Relaxed surfaces of Mg2BeZn3P4 (P-3m1)

Miller indices refer to the conventional cell with roughly a = 7.7 Å, c = 6.3 Å. A slab's termination, or an adsorbate's site, needn't be the most stable one. Unless it was free, the lattice is the bulk crystal's, which may come from another functional.

A (0001) slab (4 Be, 8 Mg, 16 P and 12 Zn atoms), relaxed in r2SCAN:
40
Lattice="7.7203 0 0 -3.8601 6.686 0 0 0 25.533" pbc="T T F"
Zn 0 2.215 7.463
Zn -1.942 5.579 7.463
Zn 1.942 5.579 7.463
Be 3.86 2.229 7.562
P 2.022 1.167 7.799
P 5.698 1.167 7.799
P 3.86 4.351 7.799
P 0 4.457 7.829
Mg 3.86 0.012 9.548
Mg 1.94 3.337 9.548
Mg 5.78 3.337 9.548
Mg 0 0 9.587
P 0 2.326 11.145
P -1.846 5.523 11.145
P 1.846 5.523 11.145
P 3.86 2.229 11.221
Zn 1.923 1.11 11.913
Zn 5.797 1.11 11.913
Be 0 4.457 11.935
Zn 3.86 4.465 11.913
Zn 0 2.221 13.62
Be 3.86 2.229 13.598
Zn -1.937 5.576 13.62
Zn 1.937 5.576 13.62
P 0 4.457 14.312
P 2.014 1.163 14.388
P 5.706 1.163 14.388
P 3.86 4.36 14.388
Mg 0 0 15.946
Mg -1.92 3.349 15.985
Mg 1.92 3.349 15.985
Mg 0 6.674 15.985
P 3.86 2.229 17.704
P 0 2.335 17.734
P -1.838 5.519 17.734
P 1.838 5.519 17.734
Be 0 4.457 17.971
Zn 1.918 1.107 18.07
Zn 5.802 1.107 18.07
Zn 3.86 4.471 18.07

A (02-21) slab (8 Be, 16 Mg, 32 P and 24 Zn atoms), relaxed in r2SCAN:
80
Lattice="7.7203 0 0 -3.8601 14.4706 0 0 0 25.0012" pbc="T T F"
P 3.86 0.121 7.46
Zn 0 8.758 7.509
Zn 2.039 1.509 7.612
Zn 5.682 1.509 7.612
Be 3.86 8.813 7.571
P 2.034 7.619 7.69
P 5.687 7.619 7.69
P 0 0.319 7.947
P 3.86 10.926 7.969
Mg -1.943 12.824 8.133
Mg 1.943 12.824 8.133
Mg 3.86 5.732 8.16
P 2.02 3.77 8.263
P 5.7 3.77 8.263
Mg 0 5.619 8.283
P 0 10.977 8.262
Zn 0 2.592 9.016
Zn -1.997 9.883 9.018
Zn 1.997 9.883 9.018
Be 3.86 3.085 9.196
Zn 3.86 0.101 9.874
Zn -1.942 7.315 10.1
Zn 1.942 7.315 10.1
Be 0 0.055 10.161
P -1.976 13.352 10.716
P 1.976 13.352 10.716
P 3.86 6.143 10.815
P 0 6.079 10.853
Mg 1.875 4.133 10.995
Mg 5.845 4.133 10.995
Mg 0 11.387 10.951
Mg 3.86 11.428 10.973
P 3.86 2.248 11.168
P 0 2.153 11.315
P -2.052 9.441 11.358
P 2.052 9.441 11.358
Zn 1.961 1.024 11.916
Zn 5.76 1.024 11.916
Be 3.86 8.224 11.919
Zn 0 8.338 11.896
Zn 3.86 5.645 13.105
Be 0 5.759 13.082
Zn -1.9 12.959 13.085
Zn 1.9 12.959 13.085
P 1.808 4.542 13.643
P 5.912 4.542 13.643
P 3.86 11.83 13.687
P 0 11.735 13.833
Mg 0 2.555 14.028
Mg -1.985 9.85 14.006
Mg 1.985 9.85 14.006
Mg 3.86 2.596 14.05
P 3.86 7.904 14.148
P 0 7.84 14.187
P 1.884 0.631 14.285
P 5.836 0.631 14.285
Be 3.86 13.928 14.84
Zn 1.919 6.668 14.901
Zn 5.802 6.668 14.901
Zn 0 13.882 15.128
Be 0 10.898 15.806
Zn 1.863 4.1 15.983
Zn 5.857 4.1 15.983
Zn 3.86 11.391 15.985
P 3.86 3.006 16.74
Mg 3.86 8.364 16.719
P -1.84 10.213 16.738
P 1.84 10.213 16.738
Mg 0 8.251 16.841
Mg 1.917 1.159 16.868
Mg 5.803 1.159 16.868
P 0 3.057 17.032
P 3.86 13.664 17.055
P 1.827 6.364 17.311
P 5.894 6.364 17.311
Be 0 5.17 17.43
Zn -1.821 12.474 17.389
Zn 1.821 12.474 17.389
Zn 3.86 5.225 17.492
P 0 13.862 17.541

A (10-10) slab (4 Be, 8 Mg, 16 P and 12 Zn atoms), relaxed in r2SCAN:
40
Lattice="6.4167 0 0 0 7.7203 0 0 0 27.6919" pbc="T T F"
Mg 0.262 5.896 7.614
P 1.818 0.011 8.047
P 1.544 3.924 8.253
Be 3.804 0.034 8.698
Zn 3.784 3.723 8.681
Zn 0.884 1.861 9.034
P 4.875 1.783 9.245
P 4.784 5.861 9.271
Zn 2.248 5.891 9.503
Mg 0.071 4.013 10.613
Mg 6.354 7.611 10.665
Zn 3.972 1.902 11.436
P 1.57 1.824 11.598
Zn 4.066 5.783 11.666
P 1.61 5.911 11.791
P 4.718 0.028 12.734
Zn 2.353 3.798 12.704
Be 2.361 0.057 12.78
P 4.819 3.826 12.761
Mg 0.044 1.895 13.735
Mg 6.373 5.755 13.957
Be 4.056 3.918 14.912
P 1.597 7.686 14.931
P 1.699 3.888 14.958
Zn 4.064 7.659 14.988
P 4.807 2.051 15.901
Zn 2.35 1.923 16.026
P 4.847 5.684 16.094
Zn 2.445 5.762 16.256
Mg 0.063 3.751 17.027
Mg 6.346 0.153 17.078
Zn 4.169 2.031 18.189
P 1.632 2.001 18.421
P 1.541 5.643 18.447
Zn 5.533 5.721 18.658
Be 2.613 3.894 18.994
Zn 2.633 7.583 19.011
P 4.873 0.064 19.439
P 4.599 3.871 19.645
Mg 6.155 2.036 20.078

A (01-11) slab (6 Be, 12 Mg, 24 P and 18 Zn atoms), relaxed in r2SCAN with the first 30 atoms held:
60
Lattice="7.7203 0 0 -3.8601 9.2669 0 0 0 28.2087" pbc="T T F"
P 2.017 2.502 11.449
P 5.703 2.502 11.449
Zn 0 1.213 11.631
Be 3.86 1.175 11.603
Mg 0 4.443 11.79
Mg 3.86 4.443 11.79
Zn 0 7.674 11.948
Be 3.86 7.712 11.977
P -2.017 6.384 12.13
P 2.017 6.384 12.13
P 0 0.08 13.68
P 3.86 0.199 13.659
Zn -1.924 8.06 13.954
Zn 1.924 8.06 13.954
Mg 1.93 2.031 14.104
Mg 5.79 2.031 14.104
Zn -1.924 5.27 14.255
Zn 1.924 5.27 14.255
P 0 3.863 14.55
P 3.86 3.983 14.528
P -2.017 6.945 16.078
P 2.017 6.945 16.078
Be 3.86 5.618 16.232
Zn 0 5.656 16.261
Mg 0 8.886 16.419
Mg 3.86 8.886 16.419
Zn 3.86 2.85 16.577
Be 0 2.888 16.606
P 1.843 1.561 16.76
P 5.878 1.561 16.76
P 2.055 2.141 7.425
P 5.665 2.141 7.425
Mg 3.86 0.51 7.494
Zn 0 3.147 7.611
Be 3.86 3.304 7.739
P 3.86 5.12 8.843
P 0 5.044 9.045
Zn 1.998 3.75 9.428
Zn 5.722 3.75 9.428
Zn 1.834 0.874 9.511
Zn 5.887 0.874 9.511
Mg -1.958 6.803 9.583
Mg 1.958 6.803 9.583
P 0 8.788 9.815
P 3.86 8.67 9.935
P 0 4.543 18.328
P 3.86 4.631 18.383
Mg -1.94 6.499 18.63
Mg 1.94 6.499 18.63
Zn 1.821 3.154 18.681
Zn 5.899 3.154 18.681
Zn 1.898 0.313 18.796
Zn 5.822 0.313 18.796
P 0 8.17 19.08
P 3.86 8.318 19.44
Be 0 0.935 20.528
Zn 3.86 0.676 20.56
Mg 3.86 3.463 20.664
P 1.884 1.957 20.797
P 5.836 1.957 20.797
